Relaxed point defects in CdGaON (Pca21)

Each is one defect in a periodic cell, named by the atoms that it adds and removes. Nearby atoms may have rearranged, and its site needn't be the most stable one. Unless it was free, the lattice is the bulk crystal's, which may come from another functional.

Ga in place of one N atom (Cd16Ga17N15O16, charge +2), loosely relaxed in r2SCAN:
64
Lattice="-5.8029 -6.9203 5.3472 5.8029 -6.9203 5.3472 -5.8029 6.9203 5.3472" pbc="T T T"
Cd -0.345 -0.995 2.643
N -3.544 4.066 4.62
N -0.654 -4.083 4.671
N 2.299 -2.822 4.65
N -3.625 -2.787 4.811
O -0.278 -1.074 4.903
O 2.564 -5.886 4.972
O -3.204 -5.837 4.984
O -3.195 1.006 4.966
Cd -5.402 0.962 5.342
Cd 0.421 -5.826 5.425
Ga 3.383 -4.219 5.388
Ga 0.522 -2.726 5.398
Ga -2.418 2.71 5.357
Ga -5.286 4.144 5.436
Cd -5.386 -5.865 5.476
Ga -2.39 -4.187 5.46
Cd -2.382 -0.964 5.511
Ga -4.852 -2.283 6.604
N 0.611 -2.855 7.307
N -2.378 2.789 7.257
N -5.208 4.053 7.344
N -2.285 -4.066 7.38
N 0.577 -9.753 7.543
O -2.734 -7.964 7.633
Cd -0.573 -7.812 7.637
O 3.224 -7.981 7.685
O 0.295 -5.874 7.72
O -5.506 -5.777 7.731
O -5.592 0.977 7.653
O -2.328 -0.92 7.829
Cd -3.392 0.986 8.049
Ga -3.453 -9.685 8.087
Ga 2.499 -9.633 8.097
Cd -3.281 -5.879 8.087
Cd 2.511 -5.945 8.058
Ga -0.499 -4.185 8.116
Ga -6.385 -4.106 8.075
Cd -0.163 -0.99 8.138
Ga -6.333 2.708 8.111
Ga -3.12 -2.58 8.262
Cd -6.431 -0.912 8.359
Ga 0.321 -9.686 9.576
N -0.722 -11.207 9.839
N -0.623 -4.124 10.029
N -6.41 -4.045 10.01
N -3.495 -2.786 10.113
O -3.131 -5.89 10.342
O -0.204 -1.033 10.417
Cd -5.375 -5.942 10.52
O -6.122 -1.045 10.562
O -0.173 -8.182 10.652
Cd -2.5 -7.947 10.75
Cd -8.502 -1.004 10.703
Ga -2.365 -4.213 10.806
Ga -5.269 -2.747 10.836
Cd -2.413 -0.94 10.751
N -2.309 -11.055 12.647
N -2.298 -4.122 12.724
O -5.459 -5.915 12.769
O -2.679 -7.985 13.009
Ga -6.466 -4.459 13.252
Ga -3.449 -9.704 13.406
Cd -3.339 -5.911 13.392

Ga in place of one N atom (Cd16Ga17N15O16, charge +4), loosely relaxed in r2SCAN:
64
Lattice="-5.8029 -6.9203 5.3472 5.8029 -6.9203 5.3472 -5.8029 6.9203 5.3472" pbc="T T T"
O -2.593 -1.009 2.466
Cd -0.353 -1.008 2.667
N -3.547 4.098 4.646
N -0.6 -4.069 4.653
N -3.547 -2.793 4.703
N 2.288 -2.799 4.654
O -0.255 -1.001 4.9
O -3.237 1.077 4.948
O 2.579 -5.867 4.978
O -3.158 -5.844 4.996
Cd -5.366 -5.954 5.146
Cd 0.353 -5.959 5.227
Ga -2.337 -4.182 5.331
Cd -2.466 -0.942 5.296
Ga 3.368 -4.198 5.4
Ga 0.521 -2.699 5.384
Cd -5.422 1.092 5.409
Ga -5.302 4.201 5.398
Ga -2.461 2.744 5.465
Ga -4.535 -3.709 7.04
N 3.378 -4.171 7.328
N -2.528 -4.029 7.329
N 0.549 -2.79 7.304
N -5.197 4.085 7.309
O -2.664 -7.997 7.548
O 0.081 -5.847 7.514
O -5.317 -5.452 7.501
O -2.494 -0.912 7.602
O -5.579 0.978 7.663
Cd -0.497 -7.893 7.927
Cd -6.117 -1.189 7.912
Cd -0.278 -0.928 8.049
Ga -3.441 -9.655 8.086
Ga 2.391 -9.647 8.073
Cd 2.233 -5.95 8.052
Ga -0.545 -4.165 8.053
Cd -3.378 1.052 8.067
Ga -6.32 2.727 8.086
Cd -3.131 -6.039 8.198
Ga -6.71 -4.424 8.308
Ga -2.914 -2.456 8.424
N -0.656 -11.03 10
N -0.674 -4.056 9.952
N -6.442 -4.13 10.101
N -3.481 -2.738 10.145
O -6.076 -1.106 10.164
Ga 0.4 -9.518 10.284
O -0.354 -7.866 10.297
O -0.327 -1.039 10.348
O -3.189 -5.845 10.389
Cd -8.291 -1.011 10.616
Cd -2.56 -7.927 10.76
Cd -5.372 -5.922 10.821
Ga -2.372 -4.184 10.828
Ga -5.298 -2.71 10.778
Cd -2.48 -0.891 10.92
N -8.115 -4.107 12.7
N -2.29 -4.09 12.72
N -5.21 -2.776 12.717
O -2.539 -8.048 13.018
O -5.416 -5.821 13.078
Ga -3.492 -9.66 13.439
Cd -3.165 -5.973 13.38
Ga -6.356 -4.201 13.387

Ga in place of one N atom (Cd16Ga17N15O16, charge +6), loosely relaxed in r2SCAN:
64
Lattice="-5.8029 -6.9203 5.3472 5.8029 -6.9203 5.3472 -5.8029 6.9203 5.3472" pbc="T T T"
O -2.559 -1.076 2.545
Cd -0.338 -1.077 2.736
N -0.442 -4.129 4.624
N -3.534 4.107 4.672
N -3.567 -2.921 4.819
O 2.935 -5.89 5
O -0.277 -1.077 4.97
O -3.121 1.056 5.007
O -3.299 -5.681 5.055
Cd 0.674 -5.887 5.313
Cd -2.502 -1.005 5.349
Ga 0.627 -2.728 5.405
Cd -5.31 0.992 5.408
Ga -5.31 4.091 5.403
Ga -2.07 -4.188 5.458
Ga -2.423 2.766 5.469
Ga -4.566 -4.433 5.732
O -5.253 -5.265 7.288
N 0.644 -2.868 7.306
N -5.166 4.086 7.31
N -2.262 -4.125 7.358
O 0.396 -5.828 7.529
N 0.635 -9.678 7.56
O -2.763 -7.92 7.594
O -2.705 -1.067 7.611
Cd -0.604 -7.708 7.659
O -5.435 1.004 7.668
Cd -0.448 -1.122 7.866
Cd -3.252 1.004 8.047
Ga 2.523 -9.738 8.128
Ga -3.419 -9.632 8.099
Cd 2.493 -5.901 8.123
Ga -0.427 -4.243 8.117
Ga -6.245 2.695 8.065
Cd -3.255 -5.919 8.234
Ga -6.507 -4.317 8.29
Ga -3.007 -2.709 8.333
Cd -6.411 -0.761 8.347
Ga 0.43 -9.314 9.707
N -3.424 -9.714 10.007
N -0.622 -4.21 10.009
N -0.482 -10.999 10.063
O -0.396 -7.787 10.062
N -6.401 -4.113 10.124
N -3.549 -2.881 10.102
Cd -0.434 -13.184 10.238
O -0.554 -1.351 10.19
O -3.267 -5.878 10.436
O -6.114 -1.035 10.517
Cd -8.562 -0.915 10.717
Ga -2.32 -11.009 10.817
Cd -2.496 -7.889 10.762
Cd -5.434 -5.974 10.82
Ga -2.346 -4.274 10.827
Ga -5.298 -2.726 10.871
Cd -2.666 -1.099 10.987
N -2.267 -10.968 12.719
N -2.238 -4.183 12.737
N -8.097 -4.079 12.714
O -2.62 -7.969 13.037
O -5.585 -5.937 13.14
Cd -3.37 -5.932 13.394
Ga -6.36 -4.238 13.366
Ga -3.448 -9.632 13.474

Ga in place of one N atom (Cd16Ga17N15O16, charge -2), loosely relaxed in r2SCAN:
64
Lattice="-5.8029 -6.9203 5.3472 5.8029 -6.9203 5.3472 -5.8029 6.9203 5.3472" pbc="T T T"
Cd -0.453 -1.008 2.727
N -3.467 -2.839 4.543
N -3.517 4.026 4.639
N -0.606 -4.097 4.664
N 2.314 -2.805 4.673
O 2.649 -5.879 4.933
O -3.18 -5.859 4.991
O -0.312 -1.095 4.989
O -3.183 0.977 5.001
Ga -5.345 -2.66 5.053
Cd -5.398 -5.852 5.44
Cd 0.482 -5.871 5.356
Ga -2.376 -4.162 5.415
Ga 3.445 -4.201 5.395
Ga 0.547 -2.743 5.424
Cd -5.422 0.844 5.394
Ga -2.398 2.675 5.42
Ga -5.268 4.138 5.426
Cd -2.528 -1.083 5.508
N 3.477 -4.189 7.325
N -2.261 -4.104 7.341
N 0.624 -2.885 7.324
Ga -5.322 -2.289 7.29
N -5.199 4.161 7.337
O -2.741 -7.955 7.586
O 3.182 -7.979 7.572
O 0.306 -5.859 7.582
O -5.471 1.221 7.622
Cd -0.485 -7.921 7.666
O -5.535 -5.91 7.699
O -2.323 -1.011 7.784
Ga 2.388 -9.658 7.992
Cd -3.314 0.928 8.004
Ga -3.443 -9.648 8.101
Cd 2.457 -5.978 8.087
Cd -3.308 -5.892 8.057
Ga -6.365 -4.223 8.134
Ga -0.494 -4.227 8.094
Cd -0.162 -1.005 8.072
Ga -6.318 2.816 8.097
Ga -3.243 -2.666 8.205
Cd -6.563 -0.563 8.377
O -0.35 -7.919 9.816
N -0.643 -11.093 9.881
N -0.566 -4.167 10.015
N -6.425 -4.182 10.056
N -3.416 -2.829 10.1
O -3.139 -5.914 10.323
O -0.168 -1.041 10.348
O -6.141 -1.04 10.627
Cd -5.352 -5.985 10.668
Ga -5.252 -2.78 10.712
Cd -8.439 -1.038 10.699
Cd -2.393 -0.975 10.668
Cd -2.343 -7.963 10.801
Ga -2.321 -4.243 10.776
N -5.176 -2.904 12.63
N -8.154 -4.108 12.667
N -2.255 -4.122 12.675
O -5.528 -5.867 12.906
O -2.924 -7.918 13.004
Ga -6.371 -4.225 13.334
Ga -3.426 -9.718 13.419
Cd -3.394 -5.813 13.413

Ga in place of one N atom (Cd16Ga17N15O16, charge +1, atomic moments summing to 0.7 μB), loosely relaxed in r2SCAN:
64
Lattice="-5.8029 -6.9203 5.3472 5.8029 -6.9203 5.3472 -5.8029 6.9203 5.3472" pbc="T T T"
Cd -0.397 -0.987 2.669
N -0.574 -4.144 4.642
N -3.364 -2.801 4.564
N -3.533 4.051 4.634
N 2.329 -2.813 4.664
O 2.618 -5.872 4.933
O -0.286 -1.093 4.929
O -3.179 -5.857 4.961
O -3.179 0.988 4.986
Cd -5.406 0.936 5.313
Ga -2.331 -4.198 5.403
Ga 3.423 -4.212 5.394
Ga 0.544 -2.747 5.388
Ga -2.413 2.699 5.39
Ga -5.285 4.151 5.423
Cd -5.374 -5.907 5.479
Cd 0.5 -5.841 5.51
Cd -2.447 -1.026 5.526
Ga -5.357 -2.177 7.029
N 3.451 -4.157 7.313
N -2.262 -4.093 7.321
N 0.615 -2.882 7.294
N -2.368 2.808 7.292
N -5.198 4.118 7.334
O 3.229 -7.956 7.494
O -5.551 1.082 7.578
O -2.716 -7.949 7.673
O -5.538 -5.803 7.735
Cd -0.541 -7.884 7.765
O 0.288 -5.907 7.788
O -2.363 -0.965 7.815
Ga 2.545 -9.619 7.975
Cd -3.306 -5.862 8.049
Cd -3.385 0.972 8.016
Ga -3.451 -9.665 8.103
Cd 2.51 -5.98 8.073
Ga -6.438 -4.152 8.122
Ga -0.507 -4.193 8.104
Ga -3.25 -2.636 8.101
Cd -0.182 -1.004 8.061
Ga -6.309 2.747 8.071
Cd -6.59 -0.615 8.536
Ga 0.575 -9.77 9.796
N -0.649 -11.18 9.889
N -6.415 -4.078 10.045
N -0.604 -4.127 10.007
N -3.523 -2.827 10.015
O -3.13 -5.91 10.299
O -0.187 -1.042 10.34
Cd -5.37 -5.96 10.554
Cd -2.411 -0.98 10.577
O -0.14 -8.231 10.666
Ga -2.364 -4.218 10.729
O -6.143 -1.021 10.708
Cd -2.468 -7.944 10.789
Ga -5.27 -2.738 10.826
Cd -8.501 -1.028 10.765
N -2.257 -4.131 12.633
O -5.516 -5.89 12.801
N -5.191 -2.848 12.879
O -2.822 -7.926 13.019
Ga -6.438 -4.365 13.299
Ga -3.453 -9.69 13.418
Cd -3.395 -5.829 13.376

Ga in place of one N atom (Cd16Ga17N15O16, charge +5, atomic moments summing to 0.6 μB), loosely relaxed in r2SCAN:
64
Lattice="-5.8029 -6.9203 5.3472 5.8029 -6.9203 5.3472 -5.8029 6.9203 5.3472" pbc="T T T"
O -2.565 -1.07 2.533
Cd -0.337 -1.058 2.717
N -0.456 -4.113 4.634
N -3.535 4.104 4.679
N -3.567 -2.905 4.817
O 2.916 -5.88 4.997
O -0.277 -1.067 4.959
O -3.149 1.055 5.015
O -3.317 -5.67 5.074
Cd 0.626 -5.923 5.26
Ga 0.624 -2.719 5.406
Cd -2.499 -0.995 5.352
Ga -5.3 4.087 5.415
Ga -2.084 -4.18 5.469
Cd -5.332 0.995 5.452
Ga -2.418 2.758 5.46
Ga -4.569 -4.407 5.786
O -5.287 -5.312 7.294
N 0.64 -2.842 7.312
N -5.173 4.065 7.326
N -2.302 -4.096 7.371
O -2.756 -7.929 7.549
O 0.382 -5.798 7.504
N 0.623 -9.67 7.582
O -2.708 -1.051 7.622
Cd -0.598 -7.684 7.671
O -5.49 0.942 7.723
O -8.344 -1.049 7.759
Cd -0.481 -1.119 7.893
Cd -3.291 1.016 8.048
Ga 2.519 -9.732 8.128
Ga -3.416 -9.627 8.095
Cd 2.499 -5.883 8.119
Ga -0.452 -4.214 8.115
Ga -6.261 2.666 8.075
Cd -3.261 -5.938 8.213
Ga -6.421 -4.124 8.25
Cd -6.151 -1.117 8.158
Ga -3.196 -2.691 8.289
Ga 0.422 -9.318 9.717
N -3.419 -9.696 10.012
N -0.62 -4.209 10.013
N -0.487 -10.998 10.075
O -0.403 -7.783 10.059
N -6.401 -4.112 10.13
N -3.56 -2.873 10.122
O -0.54 -1.342 10.223
Cd -0.399 -13.174 10.259
O -3.257 -5.882 10.419
O -6.114 -1.043 10.48
Cd -8.465 -0.916 10.643
Ga -2.331 -11.01 10.832
Cd -2.491 -7.886 10.824
Cd -5.431 -5.962 10.802
Ga -2.352 -4.262 10.814
Ga -5.312 -2.724 10.896
Cd -2.668 -1.085 10.964
N -2.266 -10.971 12.732
N -2.248 -4.177 12.729
N -8.096 -4.087 12.717
O -5.558 -5.938 13.139
Cd -3.317 -5.957 13.413
Ga -6.357 -4.252 13.372
Ga -3.442 -9.622 13.478

Ga in place of one N atom (Cd16Ga17N15O16, charge -1, atomic moments summing to 0.7 μB), loosely relaxed in r2SCAN:
64
Lattice="-5.8029 -6.9203 5.3472 5.8029 -6.9203 5.3472 -5.8029 6.9203 5.3472" pbc="T T T"
Cd -0.443 -1.012 2.713
N -3.461 -2.839 4.573
N -3.517 4.042 4.634
N -0.598 -4.104 4.651
N 2.313 -2.812 4.662
O 2.622 -5.89 4.92
O -3.17 -5.866 4.974
O -0.293 -1.083 4.972
O -3.178 0.986 5.001
Ga -5.311 -2.774 5.066
Cd -5.384 -5.901 5.425
Cd 0.466 -5.871 5.401
Ga -2.357 -4.181 5.411
Ga 3.413 -4.22 5.384
Ga 0.545 -2.743 5.411
Cd -5.42 0.876 5.379
Ga -2.394 2.69 5.406
Ga -5.269 4.141 5.419
Cd -2.495 -1.064 5.486
N 3.435 -4.201 7.31
N -2.247 -4.107 7.332
N 0.622 -2.891 7.312
N -5.19 4.158 7.328
Ga -5.303 -2.287 7.356
O 3.183 -7.98 7.581
O -2.715 -7.944 7.631
O 0.282 -5.892 7.64
O -5.488 1.206 7.607
O -5.539 -5.903 7.683
Cd -0.48 -7.945 7.77
O -2.286 -0.975 7.755
Ga 2.389 -9.65 8.006
Cd -3.327 0.942 7.995
Ga -3.438 -9.649 8.094
Cd 2.445 -5.987 8.091
Cd -3.315 -5.875 8.059
Ga -6.422 -4.25 8.083
Ga -0.488 -4.228 8.098
Cd -0.128 -0.994 8.058
Ga -6.313 2.813 8.084
Ga -3.165 -2.628 8.161
Cd -6.592 -0.551 8.397
N -0.653 -11.129 9.898
O -0.306 -8.002 9.991
N -0.577 -4.157 10.013
N -6.421 -4.14 10.012
N -3.44 -2.817 10.052
O -3.145 -5.898 10.32
O -0.19 -1.056 10.333
Cd -5.366 -5.958 10.643
O -6.151 -1.026 10.635
Ga -5.26 -2.751 10.721
Cd -8.433 -1.041 10.74
Cd -2.406 -0.973 10.672
Cd -2.399 -7.953 10.783
Ga -2.336 -4.225 10.765
N -5.179 -2.891 12.645
N -8.141 -4.103 12.656
N -2.261 -4.098 12.668
O -5.519 -5.854 12.883
O -2.922 -7.914 12.992
Ga -6.37 -4.232 13.334
Ga -3.435 -9.709 13.415
Cd -3.386 -5.806 13.39

Ga in place of one Cd atom (Cd15Ga17N16O16, charge +1), relaxed in r2SCAN:
64
Lattice="-5.8029 -6.9203 5.3472 5.8029 -6.9203 5.3472 -5.8029 6.9203 5.3472" pbc="T T T"
Cd -0.417 -0.979 2.645
N -0.654 -4.148 4.638
N 2.312 -2.862 4.634
N -3.518 -2.8 4.629
N -3.504 4.114 4.636
O 2.606 -5.898 4.921
O -0.261 -1.068 4.902
O -3.495 -5.837 5.016
O -3.206 1.051 4.971
Cd -2.48 -0.999 5.347
Cd -5.442 1.003 5.299
Ga -5.384 -5.9 5.396
Cd 0.412 -5.932 5.369
Ga -2.43 -4.179 5.4
Ga 3.43 -4.248 5.39
Ga -5.274 -2.758 5.393
Ga 0.518 -2.766 5.374
Ga -2.372 2.728 5.39
Ga -5.255 4.24 5.405
O -5.538 -5.847 7.323
N -2.32 -4.113 7.313
N -5.205 -2.811 7.308
N 0.595 -2.813 7.299
N -5.208 4.114 7.315
O -2.659 -7.966 7.608
O 3.179 -7.964 7.604
O -2.609 -1.055 7.635
O -5.549 1.048 7.583
O 0.25 -5.873 7.66
Cd -0.443 -7.943 7.99
Cd -3.327 -5.921 8.027
Cd 2.465 -5.922 8.038
Ga -6.343 -4.184 8.025
Cd -6.221 -1 8.02
Cd -0.408 -1.011 8.031
Cd -3.342 0.998 7.977
Ga -3.432 -9.664 8.06
Ga 2.363 -9.643 8.057
Ga -0.547 -4.172 8.062
Ga -3.44 -2.727 8.07
Ga -6.344 2.726 8.056
N -6.403 -4.146 9.947
N -0.618 -4.017 9.985
N -3.52 -2.795 9.993
N -0.513 -11.248 10.052
O -0.315 -8.028 10.275
O -3.174 -5.868 10.288
O -6.128 -1.059 10.314
O -0.151 -0.785 10.366
Cd -2.521 -7.941 10.704
Cd -5.389 -5.938 10.702
Ga -2.387 -4.17 10.741
Ga -5.299 -2.748 10.739
Cd -8.337 -0.964 10.68
Cd -2.466 -0.997 10.675
N -2.312 -11.038 12.65
N -8.081 -4.109 12.668
N -2.313 -4.107 12.663
N -5.216 -2.844 12.669
O -2.638 -7.964 12.992
O -5.521 -5.903 12.953
Ga -3.439 -9.66 13.406
Cd -3.325 -5.914 13.352
Ga -6.317 -4.241 13.425

O in place of one N atom (Cd40Ga40N39O41, charge +1), relaxed in r2SCAN:
160
Lattice="0 13.8405 0 5.8029 6.9203 -10.6944 -11.6058 6.9203 -5.3472" pbc="T T T"
N -2.312 16.643 -14.067
O -5.185 17.906 -14.064
N -2.292 23.577 -14.066
N -5.197 24.865 -14.063
O -2.619 12.781 -13.755
O -5.503 14.907 -13.771
O -2.681 19.702 -13.776
O -5.511 21.808 -13.761
Cd -6.214 12.837 -13.363
Cd -0.407 12.829 -13.356
Cd -6.263 19.808 -13.36
Cd -0.429 19.757 -13.366
Cd -3.305 21.777 -13.352
Cd -3.292 14.817 -13.346
Ga -6.369 16.503 -13.285
Ga -0.53 16.569 -13.31
Ga -3.366 18.018 -13.287
Ga -6.332 23.496 -13.312
Ga -0.527 23.493 -13.31
Ga -3.43 24.942 -13.312
N -0.611 9.732 -11.389
N -3.51 11.021 -11.391
N 2.289 11.019 -11.387
N -6.4 16.659 -11.394
N -0.618 16.657 -11.391
N -3.521 17.941 -11.397
N 2.284 17.944 -11.39
N -6.411 23.572 -11.39
O 2.622 7.968 -11.067
O -6.078 12.796 -11.084
O -0.276 12.792 -11.074
O -3.179 14.885 -11.073
O 2.616 14.894 -11.077
O -6.069 19.703 -11.129
O -0.291 19.709 -11.087
O -3.18 21.802 -11.077
Cd -8.29 12.838 -10.68
Cd -2.487 12.827 -10.679
Cd 3.275 12.845 -10.702
Cd -5.383 14.838 -10.667
Cd 0.402 14.848 -10.683
Cd -8.294 19.76 -10.677
Cd -2.491 19.756 -10.666
Cd 3.305 19.751 -10.686
Cd -5.388 21.767 -10.679
Cd 0.403 21.759 -10.689
Ga -2.376 9.651 -10.635
Ga 3.417 9.651 -10.641
Ga -5.276 11.105 -10.64
Ga 0.519 11.102 -10.636
Ga -8.178 16.577 -10.637
Ga -2.376 16.568 -10.631
Ga 3.422 16.578 -10.636
Ga -5.276 18.03 -10.629
Ga 0.519 18.027 -10.636
Ga -8.177 23.495 -10.636
N -8.102 9.736 -8.711
N -2.295 9.733 -8.714
N 3.521 9.753 -8.719
N -5.198 11.022 -8.718
N 0.608 11.023 -8.714
N -8.092 16.658 -8.72
N -2.294 16.66 -8.713
N 3.507 16.656 -8.713
N 0.607 17.949 -8.713
N -5.194 17.951 -8.717
O 3.184 5.879 -8.4
O -5.529 7.966 -8.405
O 0.277 7.968 -8.405
O -8.426 12.79 -8.388
O -2.629 12.791 -8.401
O 3.181 12.788 -8.415
O -5.523 14.893 -8.401
O 0.27 14.889 -8.4
O -8.422 19.708 -8.405
O -2.625 19.713 -8.399
Cd -3.313 7.926 -8.004
Cd 2.474 7.926 -8.016
Ga -6.332 9.653 -7.966
Ga -0.529 9.652 -7.961
Ga -9.23 11.106 -7.959
Ga -3.431 11.103 -7.963
Ga 2.366 11.11 -7.959
Cd -6.206 12.836 -8.015
Cd -0.42 12.833 -8.008
Cd -9.113 14.849 -8.02
Cd -3.307 14.846 -8.004
Cd 2.474 14.854 -8.01
Ga -6.328 16.577 -7.962
Ga -0.525 16.579 -7.956
Ga -9.233 18.024 -7.965
Ga -3.426 18.029 -7.955
Ga 2.375 18.032 -7.959
Cd -6.214 19.757 -7.996
Cd -0.413 19.756 -7.999
Cd -9.112 21.759 -8.02
N -6.412 9.733 -6.042
N -0.606 9.733 -6.039
N -9.31 11.025 -6.019
N -3.512 11.022 -6.042
N 2.298 11.028 -6.042
N -6.407 16.657 -6.043
N -0.603 16.66 -6.031
N -9.312 17.942 -6.045
N -3.505 17.946 -6.035
N 2.293 17.949 -6.034
O -0.274 5.877 -5.717
O -8.976 7.961 -5.734
O -3.175 7.965 -5.723
O 2.633 7.973 -5.736
O -6.074 12.794 -5.73
O -0.275 12.793 -5.726
O -8.979 14.891 -5.736
O -3.172 14.889 -5.723
O 2.627 14.887 -5.729
O -6.075 19.712 -5.723
Cd -11.183 7.897 -5.367
Ga -11.08 11.097 -5.35
Cd -8.276 12.85 -5.367
Ga 0.528 4.194 -5.276
Cd -2.485 5.915 -5.325
Cd -5.385 7.924 -5.34
Cd 0.414 7.927 -5.328
Ga -8.172 9.638 -5.296
Ga -2.375 9.654 -5.289
Ga -5.277 11.104 -5.291
Ga 0.526 11.106 -5.29
Cd -2.49 12.832 -5.339
Cd -5.383 14.849 -5.339
Cd 0.41 14.845 -5.333
Cd -11.182 14.864 -5.347
Ga -8.172 16.576 -5.293
Ga -2.371 16.574 -5.284
Ga -11.078 18.024 -5.292
Ga -5.273 18.025 -5.287
Cd -8.284 19.747 -5.342
N -5.192 4.1 -3.366
N -2.299 9.737 -3.367
N -5.211 11.026 -3.368
N 0.607 11.019 -3.369
N -2.292 16.649 -3.358
N 0.601 4.115 -3.344
O -5.538 7.967 -3.057
O -2.634 12.791 -3.056
O -5.537 14.882 -3.055
O -2.62 5.871 -3.034
O 0.274 7.961 -3.037
O 0.278 14.885 -3.041
Cd -3.323 7.929 -2.669
Cd -0.423 12.827 -2.672
Cd -3.323 14.84 -2.665
Ga -0.527 2.727 -2.613
Ga -3.429 4.181 -2.615
Cd -0.419 5.922 -2.633
Ga -0.532 9.654 -2.616
Ga -3.439 11.106 -2.618
N -0.606 2.804 -0.674
N -0.614 9.737 -0.694
O -0.286 12.784 -0.384
O -0.279 5.86 -0.274

N in place of one O atom (Cd40Ga40N41O39, charge -1), relaxed in r2SCAN:
160
Lattice="0 13.8405 0 5.8029 6.9203 -10.6944 -11.6058 6.9203 -5.3472" pbc="T T T"
N -2.281 16.656 -14.064
N -5.199 17.97 -14.066
N -2.29 23.567 -14.068
N -5.197 24.854 -14.068
O -2.614 19.712 -13.755
O -5.528 21.805 -13.751
O -2.592 12.776 -13.745
N -5.528 14.856 -13.682
Cd -0.402 12.836 -13.364
Cd -6.192 12.852 -13.354
Cd -3.372 14.848 -13.362
Cd -6.223 19.752 -13.355
Cd -0.408 19.755 -13.364
Cd -3.317 21.761 -13.367
Ga -6.314 16.542 -13.317
Ga -0.524 16.578 -13.317
Ga -3.432 18.02 -13.322
Ga -6.328 23.495 -13.316
Ga -0.524 23.491 -13.317
Ga -3.428 24.947 -13.321
N -0.601 9.734 -11.394
N -3.507 11.017 -11.395
N 2.297 11.027 -11.398
N -6.428 16.707 -11.38
N -0.597 16.667 -11.393
N -3.506 17.95 -11.394
N 2.308 17.957 -11.393
N -6.409 23.569 -11.393
O -0.27 12.795 -11.079
O 2.627 14.89 -11.08
O -6.074 19.733 -11.069
O -0.265 19.722 -11.079
O -3.169 21.806 -11.081
O 2.637 21.812 -11.081
O -6.092 12.766 -11.014
O -3.146 14.89 -11.037
Cd -5.394 14.848 -10.803
Cd -8.294 12.84 -10.701
Cd -2.492 12.835 -10.705
Cd 3.321 12.834 -10.688
Cd 0.411 14.85 -10.694
Cd -8.285 19.757 -10.692
Cd -2.479 19.754 -10.693
Cd 3.355 19.762 -10.674
Cd -5.381 21.773 -10.684
Cd 0.433 21.772 -10.68
Ga -2.368 9.652 -10.642
Ga 3.446 9.662 -10.639
Ga -5.273 11.095 -10.634
Ga 0.532 11.109 -10.643
Ga -8.179 16.593 -10.638
Ga -2.367 16.582 -10.641
Ga 3.435 16.577 -10.643
Ga -5.274 18.04 -10.638
Ga 0.54 18.035 -10.642
Ga -8.174 23.495 -10.641
N -8.094 9.736 -8.721
N -2.286 9.73 -8.719
N 3.504 9.771 -8.722
N -5.188 11.009 -8.711
N 0.601 11.033 -8.721
N -8.102 16.662 -8.713
N -2.295 16.668 -8.717
N 3.51 16.653 -8.721
N 0.604 17.942 -8.721
N -5.194 17.96 -8.713
O -5.534 14.897 -8.458
O 3.154 5.855 -8.408
O -5.523 7.965 -8.399
O 0.303 7.974 -8.399
O -8.43 12.794 -8.409
O -2.631 12.789 -8.41
O 3.169 12.807 -8.408
O 0.271 14.892 -8.409
O -8.434 19.716 -8.413
O -2.612 19.718 -8.405
Cd -6.206 12.845 -8.058
Cd -3.334 14.849 -8.06
Cd -3.312 7.925 -8.014
Cd 2.548 7.927 -8.025
Ga -6.331 9.651 -7.962
Ga -0.517 9.652 -7.968
Ga -9.228 11.106 -7.967
Ga -3.424 11.1 -7.968
Ga 2.371 11.117 -7.968
Cd -0.423 12.839 -8.024
Cd -9.112 14.846 -8.019
Cd 2.484 14.852 -8.017
Ga -6.327 16.572 -7.984
Ga -0.533 16.579 -7.971
Ga -9.234 18.032 -7.964
Ga -3.428 18.035 -7.966
Ga 2.371 18.021 -7.968
Cd -6.228 19.758 -8.007
Cd -0.394 19.765 -8.02
Cd -9.134 21.771 -8.016
N -6.406 16.652 -6.055
N -0.611 16.661 -6.051
N -6.406 9.735 -6.042
N -0.609 9.735 -6.047
N -9.307 11.023 -6.047
N -3.506 11.023 -6.046
N 2.282 11.038 -6.046
N -9.306 17.946 -6.042
N 2.292 17.94 -6.046
N -3.508 17.951 -6.044
O -8.968 7.974 -5.768
O -6.073 12.793 -5.755
O -3.182 14.895 -5.76
O -0.271 5.874 -5.735
O -3.179 7.968 -5.73
O 2.629 7.98 -5.732
O -0.286 12.796 -5.738
O -8.976 14.886 -5.734
O 2.625 14.889 -5.734
O -6.086 19.711 -5.726
Cd -2.498 12.845 -5.357
Cd -5.39 14.843 -5.351
Cd 0.412 14.849 -5.36
Ga 0.528 4.184 -5.294
Cd -2.483 5.917 -5.344
Cd -5.395 7.923 -5.339
Cd 0.424 7.929 -5.349
Ga -8.176 9.646 -5.289
Ga -2.373 9.655 -5.293
Ga -11.076 11.097 -5.29
Ga -5.274 11.108 -5.297
Ga 0.521 11.111 -5.295
Cd -8.285 12.83 -5.346
Cd -11.189 14.84 -5.337
Ga -8.172 16.574 -5.297
Ga -2.377 16.574 -5.3
Ga -11.077 18.029 -5.295
Ga -5.278 18.026 -5.297
Cd -8.311 19.772 -5.326
Cd -11.197 7.923 -5.205
N -5.191 4.099 -3.375
N 0.611 4.103 -3.375
N -2.289 9.737 -3.371
N -5.186 11.029 -3.374
N 0.608 11.024 -3.375
N -2.292 16.654 -3.378
O -2.62 5.872 -3.063
O -5.512 7.972 -3.056
O 0.279 7.966 -3.065
O -2.625 12.797 -3.077
O -5.519 14.887 -3.066
O 0.273 14.893 -3.095
Cd -0.406 5.911 -2.668
Cd -3.305 7.926 -2.666
Cd -0.407 12.846 -2.682
Cd -3.307 14.845 -2.663
Ga -0.522 2.729 -2.619
Ga -3.424 4.183 -2.623
Ga -0.521 9.654 -2.621
Ga -3.42 11.113 -2.62
N -0.598 2.81 -0.709
N -0.601 9.726 -0.7
O -0.273 5.872 -0.394
O -0.263 12.778 -0.438
